Relaxed surfaces of La2BiO2 (I4/mmm)

Miller indices refer to the conventional cell with roughly a = 4.1 Å, c = 14.2 Å. A slab's termination, or an adsorbate's site, needn't be the most stable one. Unless it was free, the lattice is the bulk crystal's, which may come from another functional.

A (103) slab with La4O4 beyond the crystal's formula (6 Bi, 16 La and 16 O atoms), relaxed in r2SCAN:
38
Lattice="8.1549 0 0 -2.0387 9.386 0 0 0 26.4651" pbc="T T F"
O 6.145 2.94 7.961
O 2.004 3.085 7.987
Bi 6.15 7.15 8.521
La 6.218 0.71 8.704
La 1.933 0.807 8.692
La 4.127 3.789 8.695
La -0.073 3.922 8.724
O 4.08 1.462 9.299
O -0.017 1.685 9.499
O 2.036 0.218 10.935
O 6.113 0.186 10.956
Bi 2.092 4.315 11.517
La -0.069 7.265 11.62
Bi 6.057 4.142 11.673
La 4.142 7.261 11.713
La 4.074 1.07 11.801
La -0.003 1.101 11.865
O 2.024 8.131 12.392
O 6.133 8.199 12.535
O -0.016 6.674 13.93
O 4.092 6.742 14.073
La 0.003 4.386 14.6
La 4.08 4.418 14.664
Bi 2.097 1.345 14.792
La 1.974 7.612 14.752
La 6.185 7.608 14.845
Bi 6.063 1.172 14.948
O 2.042 5.302 15.509
O 6.119 5.269 15.53
O 0.017 3.802 16.966
O 4.075 4.025 17.166
La 0.073 1.565 17.741
La 4.028 1.698 17.77
La 6.222 4.68 17.773
La 1.937 4.777 17.761
Bi -0.034 7.723 17.945
O 6.151 2.403 18.478
O 2.01 2.547 18.505

A (103) slab (5 Bi, 10 La and 10 O atoms), relaxed in r2SCAN:
25
Lattice="4.0774 0 0 -2.0387 9.386 0 0 0 29.558" pbc="T T F"
O 2.039 2.563 7.823
La 0 3.501 8.501
La 2.039 0.401 8.701
Bi 2.039 6.463 8.84
O 0 1.308 9.364
O 2.039 0.125 10.974
Bi 2.039 4.21 11.478
La 0 7.231 11.748
La 0 1.035 11.809
O 2.039 8.183 12.539
O 0 6.795 14.058
La 0 4.497 14.698
Bi 2.039 1.415 14.779
La 2.039 7.72 14.86
O 2.039 5.421 15.5
O 0 4.033 17.019
La 0 1.795 17.749
La 2.039 4.985 17.81
Bi 0 8.006 18.08
O 2.039 2.705 18.584
O 0 1.522 20.194
Bi 0 5.753 20.718
La 2.039 2.429 20.857
La 2.039 8.715 21.057
O 2.039 0.267 21.735

A (103) slab with La4O4 beyond the crystal's formula (6 Bi, 16 La and 16 O atoms), relaxed in r2SCAN:
38
Lattice="4.0774 0 0 0 18.7719 0 0 0 26.4651" pbc="T T F"
O 2.039 2.836 7.97
O 0 12.557 7.984
Bi 0 16.458 8.454
La 0 10.411 8.646
La 2.039 0.538 8.732
La 0 3.604 8.743
La 2.039 13.492 8.727
O 2.039 11.099 9.377
O 0 1.474 9.472
O 0 9.563 10.812
O 2.039 0.154 11.031
Bi 2.039 4.307 11.504
La 2.039 16.57 11.637
La 0 7.296 11.717
Bi 0 13.542 11.691
La 2.039 10.515 11.788
La 0 1.017 11.872
O 2.039 8.201 12.425
O 0 17.484 12.502
O 0 6.775 13.963
O 2.039 16.058 14.04
La 0 4.47 14.593
La 2.039 13.744 14.677
La 0 16.963 14.748
La 2.039 7.689 14.828
Bi 0 10.717 14.775
Bi 2.039 1.18 14.961
O 2.039 5.333 15.435
O 0 14.696 15.653
O 0 4.013 16.993
O 2.039 13.16 17.088
La 0 1.883 17.722
La 2.039 4.949 17.733
La 2.039 10.767 17.738
La 0 13.848 17.819
Bi 0 7.801 18.012
O 2.039 2.651 18.495
O 0 11.702 18.481

A (103) slab with Bi4 beyond the crystal's formula (12 Bi, 16 La and 16 O atoms), relaxed in r2SCAN:
44
Lattice="8.1549 0 0 -2.0387 9.386 0 0 0 31.1044" pbc="T T F"
Bi -1.454 8.023 8.265
Bi 1.476 8.039 8.269
O 6.108 2.807 10.172
O 2.048 2.865 10.216
La 2.042 0.629 10.94
La 6.111 0.586 10.902
La -0.01 3.68 10.855
La 4.088 3.691 10.872
Bi 1.931 6.801 10.981
Bi 6.227 6.797 10.983
O -0.024 1.472 11.67
O 4.102 1.489 11.681
O 6.113 0.134 13.221
O 2.041 0.166 13.282
Bi 2.03 4.17 13.892
Bi 6.124 4.175 13.886
La 4.074 7.24 13.985
La 0.003 7.257 13.996
La -0.01 1.047 14.062
La 4.087 1.053 14.071
O 2.049 8.159 14.8
O 6.105 8.154 14.785
O 0.01 6.72 16.32
O 4.067 6.714 16.304
La 0.009 4.44 17.042
La 4.068 4.435 17.034
La 2.042 7.633 17.119
La 6.113 7.617 17.108
Bi 2.032 1.314 17.217
Bi 6.122 1.316 17.214
O 6.114 5.321 17.821
O 2.041 5.354 17.883
O 0.024 4.016 19.434
O 4.053 3.998 19.423
Bi -0.112 8.074 20.127
Bi 4.187 8.073 20.121
La 0.009 1.808 20.25
La 4.066 1.796 20.233
La 2.043 4.901 20.203
La 6.112 4.858 20.164
O 6.107 2.622 20.889
O 2.046 2.681 20.932
Bi -0.581 6.841 22.841
Bi 4.644 6.84 22.836

A (103) slab with La4O4 beyond the crystal's formula (3 Bi, 10 La and 10 O atoms), relaxed in r2SCAN:
23
Lattice="4.0774 0 0 -2.0387 9.386 0 0 0 29.558" pbc="T T F"
O 2.039 3.118 8.046
La 2.039 0.903 8.737
La 0 3.927 8.853
O 0 1.67 9.44
O 2.039 0.242 10.919
Bi 2.039 4.407 11.556
La 0 7.335 11.811
La 0 1.172 11.917
O 2.039 8.266 12.523
O 0 6.834 14.054
La 0 4.481 14.637
Bi 2.039 1.415 14.779
La 2.039 7.735 14.921
O 2.039 5.382 15.504
O 0 3.95 17.035
La 0 1.658 17.641
La 2.039 4.881 17.747
Bi 0 7.809 18.002
O 2.039 2.588 18.639
O 0 1.16 20.118
La 2.039 8.289 20.705
La 2.039 1.927 20.821
O 0 9.098 21.512

A (001) slab (4 Bi, 8 La and 8 O atoms), relaxed in r2SCAN:
20
Lattice="4.0774 0 0 0 8.1549 0 0 0 29.8792" pbc="T T F"
Bi 0 0 8.041
La 2.039 1.897 10.181
La 2.039 6.258 10.181
O 2.039 4.077 11.129
O 0 2.021 11.421
O 0 6.134 11.421
O 2.039 0 11.551
La 0 4.077 12.506
La 0 0 12.7
Bi 2.039 2.218 14.94
Bi 2.039 5.937 14.94
La 0 0 17.179
La 0 4.077 17.373
O 2.039 0 18.328
O 0 2.021 18.458
O 0 6.134 18.458
O 2.039 4.077 18.75
La 2.039 1.897 19.698
La 2.039 6.258 19.698
Bi 0 0 21.839

A (101) slab (8 Bi, 16 La and 16 O atoms), relaxed in r2SCAN:
40
Lattice="7.6813 0 0 2.1644 7.8624 0 0 0 31.3195" pbc="T T F"
Bi 7.525 0.016 8.507
O 3.893 1.075 8.807
O 5.076 4.924 8.752
La 6.512 6.703 9.029
La 5.484 2.696 9.098
La 2.265 1.481 10.417
La 3.4 5.421 10.388
O 3.927 3.152 10.74
O 5.04 7.071 10.765
Bi 6.676 0.237 11.49
Bi 7.783 4.225 11.492
O 2.835 1.333 12.728
O 3.91 5.269 12.723
La 4.49 3.003 13.07
La 5.577 6.913 13.081
La 1.125 1.812 14.319
La 2.202 5.731 14.323
O 2.779 3.464 14.679
O 3.856 7.397 14.673
Bi 5.55 0.598 15.578
Bi 6.566 4.525 15.741
O 1.656 1.658 16.641
O 2.743 5.589 16.646
La 3.31 3.311 17.001
La 4.397 7.255 16.996
La 7.626 2.12 18.25
La 8.703 6.072 18.238
O 1.599 3.79 18.591
O 2.689 7.716 18.597
Bi 4.332 0.898 19.827
Bi 5.44 4.886 19.83
O 8.189 1.971 20.58
O 9.24 5.914 20.554
La 2.169 3.642 20.903
La 3.2 7.564 20.931
La 6.632 2.426 22.221
La 7.768 6.283 22.29
O 8.222 4.048 22.512
O 7.039 0.199 22.568
Bi 4.591 5.107 22.813

A (104) slab (16 Bi, 32 La and 32 O atoms), relaxed in r2SCAN:
80
Lattice="8.1549 0 0 0 21.6509 0 0 0 26.3665" pbc="T T F"
Bi 0 19.057 7.843
O 2.023 2.511 7.923
O 6.132 2.511 7.923
La 1.944 0.182 8.232
La 6.211 0.182 8.232
La 4.077 3.212 8.742
La 0 3.316 8.771
O 4.077 0.806 8.999
O 0 11.439 9.083
O 4.077 11.44 9.103
O 0 1 9.182
Bi 2.056 6.112 9.425
Bi 6.099 6.112 9.425
La 0 9.15 9.663
La 4.077 9.151 9.671
La 2.04 12.265 9.859
La 6.115 12.265 9.859
O 2.057 20.9 10.359
O 6.098 20.9 10.359
O 2.034 10.006 10.461
O 6.121 10.006 10.461
Bi 4.077 15.148 10.643
Bi 0 15.026 10.716
La 1.977 18.474 10.737
La 6.178 18.474 10.737
La 0 21.637 11.337
La 4.077 21.637 11.296
O 4.077 19.272 11.55
O 0 19.31 11.711
O 0 8.543 11.894
O 4.077 8.559 11.899
Bi 2.042 2.891 12.103
Bi 6.113 2.891 12.103
La 4.077 6.245 12.384
La 0 6.246 12.467
La 2.028 9.382 12.809
La 6.127 9.382 12.809
O 2.035 17.816 13.016
O 6.12 17.816 13.016
Bi 0 12.539 13.057
Bi 4.077 12.333 13.309
O 2.043 7.056 13.35
O 6.112 7.056 13.35
La 2.05 15.49 13.557
La 6.105 15.49 13.557
La 4.077 18.627 13.899
La 0 18.627 13.982
Bi 2.036 0.33 14.263
Bi 6.119 0.33 14.263
O 0 16.313 14.467
O 4.077 16.33 14.473
O 4.077 5.562 14.656
O 0 5.601 14.817
La 4.077 3.236 15.029
La 0 3.235 15.071
La 2.1 6.399 15.629
La 6.055 6.399 15.629
Bi 0 9.725 15.724
Bi 4.077 9.847 15.651
O 2.043 14.867 15.905
O 6.112 14.867 15.905
O 2.02 3.973 16.008
O 6.135 3.973 16.008
La 2.037 12.608 16.507
La 6.117 12.608 16.507
La 0 15.721 16.695
La 4.077 15.723 16.704
Bi 2.022 18.76 16.941
Bi 6.133 18.76 16.941
O 4.077 2.221 17.185
O 0 13.433 17.263
O 4.077 13.434 17.283
O 0 2.415 17.367
La 0 0.01 17.625
La 4.077 21.557 17.596
La 2.133 3.04 18.134
La 6.022 3.04 18.134
O 2.054 0.711 18.443
O 6.101 0.711 18.443
Bi 4.077 5.816 18.524

A (102) slab (12 Bi, 24 La and 24 O atoms), relaxed in r2SCAN with the first 26 atoms held:
60
Lattice="8.1549 0 0 0 16.4091 0 0 0 26.2548" pbc="T T F"
O 2.039 1.063 11.358
O 6.116 1.063 11.358
Bi 2.039 5.165 11.358
Bi 6.116 5.165 11.358
O 2.039 9.267 11.358
O 6.116 9.267 11.358
La 0 2.117 11.962
La 4.077 2.117 11.962
La 2.039 15.405 12.524
La 6.116 15.405 12.524
O 0 0.05 13.127
O 4.077 0.05 13.127
O 0 8.254 13.127
O 4.077 8.254 13.127
Bi 0 12.356 13.127
Bi 4.077 12.356 13.127
La 2.039 9.308 13.731
La 6.116 9.308 13.731
La 0 6.187 14.293
La 4.077 6.187 14.293
Bi 2.039 3.139 14.897
Bi 6.116 3.139 14.897
O 2.039 7.241 14.897
O 6.116 7.241 14.897
O 2.039 15.445 14.897
O 6.116 15.445 14.897
O 2.039 2.857 7.849
O 6.116 2.984 7.824
La 0.023 3.884 8.387
La 4.055 3.884 8.387
Bi 2.039 6.601 8.595
La 2.039 0.839 9.06
La 6.116 0.885 9.059
O 4.079 1.924 9.566
O 8.153 1.924 9.566
Bi 4.093 14.309 9.646
Bi 8.14 14.309 9.646
O 4.092 10.364 9.657
O 8.14 10.364 9.657
La 2.039 11.309 10.117
La 6.116 11.344 10.171
La 0.003 8.288 10.741
La 4.074 8.288 10.741
La 0.003 0.016 15.514
La 4.074 0.016 15.514
La 2.039 13.404 16.137
La 6.116 13.368 16.084
Bi 4.093 10.404 16.609
Bi 8.14 10.404 16.609
O 4.092 14.349 16.598
O 8.14 14.349 16.598
O 4.079 6.38 16.689
O 8.153 6.38 16.689
La 6.116 7.419 17.195
La 2.039 7.465 17.195
Bi 2.039 1.703 17.66
La 0.023 4.419 17.868
La 4.055 4.419 17.868
O 6.116 5.319 18.431
O 2.039 5.446 18.406

A (217) slab (16 Bi, 32 La and 32 O atoms), relaxed in r2SCAN with the first 30 atoms held:
80
Lattice="9.6048 0 0 -1.7309 18.1525 0 0 0 26.5024" pbc="T T F"
La -0.007 0.915 11.422
La -0.873 9.991 11.422
O 7.399 8.033 11.554
O 6.533 17.109 11.554
Bi 3.462 2.162 11.893
Bi 2.596 11.238 11.893
O 8.264 5.367 12.233
O 7.399 14.444 12.233
La 6.931 3.409 12.365
La 6.066 12.485 12.365
La 0.858 4.661 12.78
La -0.007 13.737 12.78
O 9.13 2.702 12.912
O 8.264 11.779 12.912
Bi 4.327 5.908 13.251
Bi 3.462 14.984 13.251
O 0.39 0.037 13.591
O -0.475 9.113 13.591
La 7.797 7.155 13.723
La 6.931 16.231 13.723
La 1.724 8.407 14.138
La 0.858 17.483 14.138
O 0.39 6.448 14.27
O -0.475 15.525 14.27
Bi 6.058 0.578 14.609
Bi 5.193 9.654 14.609
O 1.256 3.783 14.948
O 0.39 12.859 14.948
La -0.077 1.824 15.08
La -0.943 10.901 15.08
Bi 0.562 0.317 8.135
O 4.879 3.385 8.161
La 3.651 1.535 8.304
O 3.831 12.341 8.283
La 2.577 10.493 8.58
O 5.639 0.729 8.782
La 7.04 2.522 8.755
La 6.001 11.588 8.78
O 4.628 9.763 8.877
Bi 0.896 3.495 9.043
Bi 0.026 12.709 9.296
O 5.702 6.858 9.554
O 4.784 15.898 9.575
La 4.357 5.065 9.666
La 3.418 14.113 9.714
La 7.878 6.251 10.123
La 6.979 15.351 10.094
O 6.57 4.286 10.201
O 5.647 13.347 10.197
Bi 1.576 7.491 10.278
Bi 0.775 16.985 10.304
O 7.372 1.631 10.848
O 6.508 10.664 10.816
La 4.315 17.78 10.819
La 5.131 8.653 10.902
La 2.658 12.239 15.6
O 2.148 1.109 15.654
La 3.474 3.112 15.683
O 1.281 10.228 15.686
Bi 7.014 3.907 16.199
Bi 6.213 13.401 16.224
O 2.143 7.545 16.306
O 1.219 16.606 16.301
La 0.81 5.541 16.408
La -0.089 14.641 16.38
La 4.371 6.779 16.789
La 3.432 15.827 16.836
O 3.005 4.994 16.927
O 2.087 14.034 16.948
Bi 7.763 8.183 17.206
Bi 6.894 17.397 17.459
O 3.161 11.129 17.625
La 2.48 0.218 17.747
O 3.882 2.01 17.72
La 1.788 9.304 17.723
La 5.212 10.399 17.922
La 5.869 1.205 18.198
O 3.958 8.551 18.219
O 2.911 17.507 18.341
Bi 8.958 2.423 18.368

A (215) slab (7 Bi, 14 La and 14 O atoms), relaxed in r2SCAN:
35
Lattice="9.1174 0 0 -4.5587 8.454 0 0 0 25.8474" pbc="T T F"
La 4.283 4.607 7.814
O 2.585 5.998 7.931
O 5.229 6.383 8.63
Bi 1.961 2.239 8.727
La 3.587 7.951 8.887
La 0.841 5.396 9.419
O -0.86 6.822 9.492
Bi 6.727 2.959 9.712
O 1.824 7.369 10.262
La 4.487 0.372 10.353
La -2.727 6.367 10.705
O 4.513 7.892 10.989
Bi 3.79 3.744 11.076
O -1.866 8.352 11.785
La 0.903 1.467 11.905
O 5.482 0.427 12.548
La 2.706 7.367 12.481
Bi 0 4.916 12.924
O 8.194 0.952 13.299
La 6.411 2.466 13.366
La -0.903 8.366 13.942
O 1.866 1.481 14.063
Bi 5.327 6.089 14.771
O 4.604 1.941 14.859
La 2.727 3.466 15.143
La 0.072 1.007 15.495
O 7.293 2.464 15.585
Bi 2.391 6.874 16.135
O 0.86 3.011 16.355
La -0.841 4.437 16.428
La 5.53 1.882 16.96
Bi -1.961 7.594 17.121
O 3.888 3.45 17.217
O 6.532 3.835 17.916
La 4.835 5.226 18.034

A (215) slab (11 Bi, 22 La and 22 O atoms), relaxed in r2SCAN:
55
Lattice="9.1174 0 0 -4.5587 8.454 0 0 0 31.99" pbc="T T F"
La 4.391 4.619 7.887
O 2.684 6.024 7.903
O 5.309 6.408 8.666
Bi 2.095 2.294 8.786
La 3.66 7.992 8.863
La 0.904 5.461 9.357
O -0.804 6.859 9.541
Bi 6.925 2.997 9.82
O 1.88 7.423 10.216
La 4.533 0.415 10.402
La -2.688 6.39 10.762
O 4.56 7.937 10.956
Bi 3.643 3.821 11.171
O -1.832 8.369 11.812
La 0.92 1.451 11.932
La 2.765 7.378 12.445
O 5.472 0.402 12.576
Bi 0.188 4.973 12.999
O 8.208 0.92 13.325
La 6.384 2.434 13.421
La -0.924 8.313 14.003
O 1.831 1.403 14.107
Bi 5.41 5.811 14.305
O 4.559 1.903 14.835
La 2.744 3.419 14.972
La 0.01 0.876 15.534
O 7.302 2.408 15.603
Bi 1.823 6.883 15.995
O 0.903 2.904 16.387
La -0.922 4.436 16.456
La 5.461 1.893 17.018
O 3.646 3.409 17.155
Bi -1.763 7.955 17.685
O 6.375 3.909 17.883
La 4.571 5.453 17.987
La 1.822 2.878 18.569
O -0.002 4.392 18.665
Bi 8.018 0.339 18.991
O 2.733 4.91 19.414
La 0.882 6.388 19.545
La -1.832 3.86 20.058
O 5.479 5.397 20.178
Bi 4.563 1.491 20.819
O -0.913 5.828 21.034
La -2.782 7.376 21.228
La 3.673 4.897 21.588
O 1.767 6.343 21.774
Bi 1.28 2.315 22.17
O 4.451 6.907 22.449
La 2.743 8.305 22.633
La -0.013 5.774 23.127
Bi 6.111 3.018 23.204
O -1.662 7.358 23.324
La 3.814 0.693 24.103
O 0.963 7.742 24.087

A (105) slab (12 Bi, 24 La and 24 O atoms), relaxed in r2SCAN:
60
Lattice="8.1549 0 0 -2.0387 12.4337 0 0 0 29.6485" pbc="T T F"
Bi -0.003 0.184 8.175
O 2.015 5.274 8.261
O 6.136 5.276 8.256
La 1.933 2.981 8.651
La 6.22 2.976 8.651
La 4.08 5.953 9.115
La -0.006 6.078 9.142
O 4.078 3.57 9.418
O -0.003 3.795 9.623
Bi 6.082 8.697 10.325
Bi 2.082 8.601 10.378
O 2.043 2.111 10.823
O 6.11 2.106 10.823
La -0.098 12.137 10.971
La 4.174 12.127 10.979
O 4.077 0.36 11.808
La -0.004 2.797 11.818
La 4.079 2.769 11.768
O 0 0.433 12.056
Bi 2.071 6.042 12.169
Bi 6.087 6.046 12.155
O -0.017 11.194 13.131
O 4.094 11.198 13.146
La -0.011 8.812 13.257
La 4.089 8.81 13.286
La 2.036 11.874 14.078
La 6.12 11.877 14.203
O 2.034 9.529 14.277
O 6.121 9.528 14.316
Bi 2.079 2.432 14.804
Bi 6.076 2.379 14.845
O -0.005 7.716 15.333
La -0.004 5.367 15.445
O 4.082 7.715 15.371
La 4.08 5.37 15.57
La 2.027 8.434 16.363
La 6.127 8.433 16.392
O 2.022 6.047 16.502
O 6.133 6.05 16.517
Bi 0.029 11.198 17.493
Bi 4.045 11.203 17.479
O 0 4.378 17.592
La 0.004 2.014 17.831
O 4.078 4.451 17.841
La 4.076 2.042 17.88
La 1.942 5.117 18.67
La 6.214 5.108 18.678
O 2.045 2.705 18.826
O 6.112 2.7 18.826
Bi 0.034 8.547 19.324
Bi 4.034 8.643 19.271
O 0.003 1.016 20.026
O 4.077 1.241 20.23
La 6.123 11.167 20.507
La 2.036 11.291 20.534
La 1.935 1.835 20.998
La 6.222 1.83 20.998
O -0.02 11.969 21.393
O 4.101 11.97 21.387
Bi 0.003 4.627 21.473

A (105) slab (18 Bi, 36 La and 36 O atoms), relaxed in r2SCAN:
90
Lattice="8.1549 0 0 -2.0387 12.4337 0 0 0 36.6528" pbc="T T F"
Bi -0.001 0.304 8.11
O 2.016 5.394 8.26
O 6.138 5.393 8.255
La 1.935 3.089 8.606
La 6.22 3.086 8.604
La 4.08 6.061 9.121
La -0.004 6.183 9.151
O 4.078 3.67 9.377
O -0.002 3.889 9.587
Bi 2.086 8.697 10.409
Bi 6.077 8.764 10.366
O 2.042 2.18 10.757
O 6.112 2.176 10.756
La -0.092 12.194 10.936
La 4.169 12.189 10.94
La 4.08 2.836 11.704
O 4.077 0.434 11.759
La -0.003 2.869 11.763
O 0.001 0.505 11.998
Bi 2.071 6.099 12.213
Bi 6.086 6.109 12.198
O -0.015 11.255 13.094
O 4.093 11.264 13.106
La -0.008 8.879 13.316
La 4.087 8.888 13.332
La 2.036 11.941 14.058
La 6.119 11.947 14.17
O 2.034 9.591 14.313
O 6.122 9.591 14.348
Bi 2.082 2.595 14.727
Bi 6.075 2.578 14.741
O -0.003 7.828 15.439
O 4.082 7.84 15.457
La -0.001 5.471 15.59
La 4.08 5.478 15.597
La 2.036 8.535 16.446
La 6.121 8.533 16.466
O 2.035 6.137 16.572
O 6.121 6.145 16.588
Bi 0.042 11.525 17.166
Bi 4.036 11.531 17.161
O -0.003 4.452 17.737
O 4.081 4.461 17.75
La -0.002 2.076 17.903
La 4.079 2.078 17.907
La 2.037 5.138 18.746
La 6.118 5.14 18.75
O 2.035 2.755 18.903
O 6.119 2.764 18.916
Bi 0.042 8.119 19.492
Bi 4.036 8.125 19.487
O -0.005 1.071 20.065
O 4.081 1.079 20.081
La 2.042 11.115 20.207
La 6.111 11.117 20.187
La 2.036 1.738 21.056
La 6.117 1.745 21.063
O -0.004 11.81 21.196
O 4.08 11.821 21.214
Bi 0.041 4.638 21.912
Bi 4.034 4.621 21.926
O 2.043 10.059 22.34
O 6.11 10.059 22.305
La 6.113 7.703 22.483
La 2.041 7.709 22.595
La -0.01 10.762 23.321
La 4.085 10.771 23.336
O -0.015 8.386 23.547
O 4.092 8.395 23.559
Bi 4.045 1.117 24.44
Bi 0.03 1.107 24.455
O 6.115 6.711 24.655
La 6.119 4.347 24.889
La 2.037 4.38 24.949
O 2.039 6.782 24.894
La -0.091 7.461 25.712
La 4.17 7.456 25.717
O 0.004 5.04 25.897
O 4.074 5.036 25.896
Bi 1.992 10.952 26.244
Bi 6.155 10.886 26.286
O 6.118 3.327 27.066
O 2.038 3.546 27.276
La 6.12 1.033 27.501
La 2.036 1.155 27.532
La -0.103 4.13 28.048
La 4.181 4.127 28.047
O -0.021 1.823 28.398
O 4.1 1.822 28.393
Bi 6.117 6.912 28.543

A (217) slab (8 Bi, 16 La and 16 O atoms), relaxed in r2SCAN with the first 16 atoms held:
40
Lattice="9.1174 0 0 0.9117 9.5614 0 0 0 26.1629" pbc="T T F"
La 0.912 6.006 11.007
La 8.206 0.08 11.422
O 1.823 8.128 11.554
Bi 7.294 3.651 11.893
O 4.559 8.736 12.233
La 6.382 7.223 12.365
La 4.559 1.297 12.78
O 7.294 9.345 12.912
Bi 3.647 4.869 13.251
O 9.117 0.392 13.591
La 2.735 8.441 13.723
La 0.912 2.514 14.138
O 2.735 1.001 14.27
Bi 9.117 6.086 14.609
O 5.47 1.609 14.948
La 7.294 0.096 15.08
Bi 9.024 0.608 8.154
O 6.325 5.185 8.179
La 8.07 3.796 8.399
La 7.338 7.249 8.762
O 8.993 5.709 8.904
Bi 5.833 1.315 9.153
La 4.549 4.847 9.661
O 2.843 6.262 9.657
La 3.588 8.394 10.088
Bi 1.724 2.289 10.216
O 5.497 6.971 10.159
O 8.198 7.517 10.886
La 6.341 3.796 15.649
O 8.196 2.244 15.709
Bi 5.815 7.351 16.085
O 1.843 2.863 16.275
La 3.645 1.311 16.375
La 2.874 4.999 16.77
O 4.478 3.419 16.965
Bi 1.774 8.561 17.262
La 9.206 2.652 17.731
O 7.538 4.203 17.672
La 8.506 6.166 17.977
O 1.091 4.739 18.229

A (116) slab (6 Bi, 12 La and 12 O atoms), relaxed in r2SCAN:
30
Lattice="5.7663 0 0 0 11.2028 0 0 0 24.845" pbc="T T F"
Bi 0 2.012 7.946
O 1.371 8.032 7.944
O 4.395 8.032 7.944
La 0 6.219 7.965
La 0 9.779 8.062
Bi 2.883 0.624 9.102
O 1.437 5.787 9.703
O 4.329 5.787 9.703
La 2.883 7.745 9.717
La 2.883 3.905 9.82
La 0 1.608 11.441
Bi 0 9.231 11.366
O 1.424 3.539 11.586
O 4.342 3.539 11.586
La 0 5.453 11.635
La 2.883 10.419 13.21
O 1.459 1.131 13.259
O 4.307 1.131 13.259
La 2.883 3.062 13.404
Bi 2.883 6.642 13.479
La 0 0.765 15.025
La 0 8.128 15.128
O 1.446 10.086 15.142
O 4.32 10.086 15.142
Bi 0 4.046 15.743
La 2.883 6.094 16.783
Bi 2.883 2.658 16.899
O 1.512 7.84 16.901
O 4.254 7.84 16.901
La 2.883 9.653 16.88

A (116) slab (9 Bi, 18 La and 18 O atoms), relaxed in r2SCAN:
45
Lattice="5.7663 0 0 0 11.2028 0 0 0 30.3419" pbc="T T F"
La 0 6.202 7.923
O 1.367 8.024 7.931
O 4.4 8.024 7.931
Bi 0 1.953 8.05
La 0 9.77 8.088
Bi 2.883 0.49 9.307
O 1.442 5.757 9.648
O 4.324 5.757 9.648
La 2.883 7.713 9.685
La 2.883 3.859 9.8
Bi 0 9.188 11.437
La 0 1.629 11.545
O 1.437 3.549 11.578
O 4.329 3.549 11.578
La 0 5.439 11.584
La 2.883 10.554 13.313
O 1.449 1.241 13.369
O 4.318 1.241 13.369
La 2.883 3.136 13.44
Bi 2.883 6.776 13.385
La 0 8.313 15.111
La 0 0.881 15.231
Bi 0 4.597 15.171
O 1.446 10.199 15.171
O 4.32 10.199 15.171
La 2.883 6.059 16.902
Bi 2.883 2.418 16.957
O 1.449 7.953 16.973
O 4.318 7.953 16.973
La 2.883 9.844 17.029
La 0 3.756 18.758
O 1.437 5.645 18.764
O 4.329 5.645 18.764
La 0 7.565 18.797
Bi 0 0.006 18.905
La 2.883 5.336 20.542
La 2.883 1.481 20.657
O 1.442 3.438 20.694
O 4.324 3.438 20.694
Bi 2.883 8.705 21.035
Bi 0 7.241 22.292
La 0 10.627 22.254
O 1.367 1.171 22.411
O 4.4 1.171 22.411
La 0 2.992 22.419

A (109) slab (14 Bi, 28 La and 28 O atoms), relaxed in r2SCAN:
70
Lattice="8.1549 0 0 -2.0387 19.6813 0 0 0 26.0173" pbc="T T F"
La -0.011 3.838 8.12
La 4.088 3.834 8.121
Bi 4.068 16.956 8.14
O -0.006 6.038 8.479
O 4.084 6.037 8.479
O 2.038 4.087 9.064
O 6.115 4.143 9.102
Bi 0.514 11.851 9.273
Bi 3.641 11.89 9.302
La 2.143 19.364 9.467
La 6.002 19.379 9.461
La 2.041 6.515 9.568
La 6.116 6.543 9.562
O -0.026 2.129 9.692
O 4.098 2.127 9.693
O 2.033 0.099 10.359
O 6.113 0.244 10.604
La 2.139 15.458 10.692
La 6.003 15.531 10.658
Bi 0.104 9.183 10.794
Bi 3.995 9.179 10.798
La 2.038 2.465 10.954
La 6.113 2.572 11.03
O 2.031 17.869 11.201
O 6.116 17.877 11.197
O -0.005 15.924 11.561
O 4.079 15.937 11.903
Bi 0.025 5.293 12.246
Bi 4.052 5.286 12.249
La 6.095 11.68 12.232
La 0 18.233 12.313
La 2.064 11.686 12.448
La 4.069 18.25 12.377
O 6.068 14.019 12.452
O 2.085 14.044 12.577
O -0.046 12.138 13.44
La 6.125 7.932 13.64
O 4.126 12.163 13.565
La -0.026 14.496 13.57
La 2.038 7.949 13.704
Bi 0.025 1.215 13.769
Bi 4.053 1.208 13.772
La 4.099 14.502 13.786
O 6.115 10.245 14.115
O 2.044 10.258 14.456
O 0.008 8.312 14.816
O 4.077 8.305 14.821
La 6.12 3.928 14.987
La 2.04 4.036 15.063
Bi 1.934 16.999 15.223
Bi 6.198 17.003 15.219
La -0.1 10.724 15.325
O 6.12 6.256 15.413
La 4.19 10.651 15.36
O 2.044 6.402 15.658
O -0.021 4.374 16.325
O 4.103 4.371 16.325
La -0.002 19.667 16.449
La 4.077 19.639 16.455
La -0.104 6.818 16.55
La 4.191 6.803 16.557
Bi 1.525 14.331 16.745
Bi 6.552 14.292 16.715
O 6.117 2.358 16.915
O 2.039 2.413 16.954
O -0.007 0.463 17.538
O 4.083 0.463 17.538
La -0.01 2.667 17.896
La 4.089 2.663 17.898
Bi 6.126 9.226 17.878
